Computed properties of LiAgCuTaTe4 (P222)

This crystal was derived from Ag2CuTaTe4 (P-42m; itself a constructed crystal) by replacing 50% of the Ag by Li in an ordered pattern.

How was it computed?
PBEsol: plane-wave DFT (VASP), gave the structure
G0W0@HSE06: many-body GW (VASP), at the PBEsol geometry
PET-OMat-S: machine-learned potential, relaxed for itself

Computing times, on virtual CPUs of a shared Intel Xeon server
Method | k-points | One run
PBEsol (VASP) | 4×4×4 | not given
r2SCAN (GPAW) | 4×4×4 | 4.1 min on 4 CPUs
MS1 (VASP) | 4×4×4 | not given
M06-2X (VASP) | 2×2×2 | not given
HSE06 (VASP) | 3×3×3 | not given
G0W0@HSE06 (VASP) | 2×2×3 | not given
evGW@r2SCAN (VASP) | 2×2×2 | not given
PET-OMat-S | n/a | under 1 s on 1 CPU
One run is the wall time to compute the 8-atom cell from scratch, at fixed geometry with those k-points, plus any analysis of its bands, orbitals and charges, which differs between methods. Semilocal runs correct the energies, forces and stresses of HSE06 (VASP) for a coarse k-mesh, and a single run's time leaves them out.

The G0W0@HSE06 k-mesh misses a band edge, which was reached by a step of 0.33 eV along the PBEsol bands. Spin-orbit coupling is left out of the properties listed below, though the crystal holds Te.

Where are the atoms?
The crystal is orthorhombic (P222). Its primitive cell in fractional coordinates:
a, b, c = 6.536, 6.185, 5.893 Å; α, β, γ = 90°, 90°, 90°
Cu 0.5 0.5 0.5
Li 0 0.5 0
Ag 0.5 0 0
Te 0.74 0.262 0.2637
Te 0.26 0.262 0.7363
Te 0.26 0.738 0.2637
Te 0.74 0.738 0.7363
Ta 0.5 0.5 0

What does the calculation predict?
Method | Band gap (eV) | Formation energy (eV/atom) | Volume per atom (Å³) | Bulk modulus (GPa)
PBEsol | 0.93 | −0.328 | 29.78 | 17
G0W0@HSE06 | 1.96 | n/a | n/a | n/a
PET-OMat-S | n/a | −0.407 | 31.89 | n/a

In PBEsol the gap is indirect; the conduction edge is mainly Ta d. evGW@r2SCAN tends to overestimate gaps. The self-consistent evGW@r2SCAN in the program VASP gives a band gap of 2.13 eV. M06-2X typically makes a semiconductor's gap 2.3 eV too wide. The hybrid M06-2X in the program VASP disagrees on the band gap, giving 3.75 eV. Local-orbital vdW-DF-cx in the program SIESTA disagrees on the formation energy, giving −0.207 eV/atom.

What is known of its stability?
At 0 K, PBEsol finds no imaginary vibration at the zone centre, though PET-OMat-S finds almost no stiffness against one strain.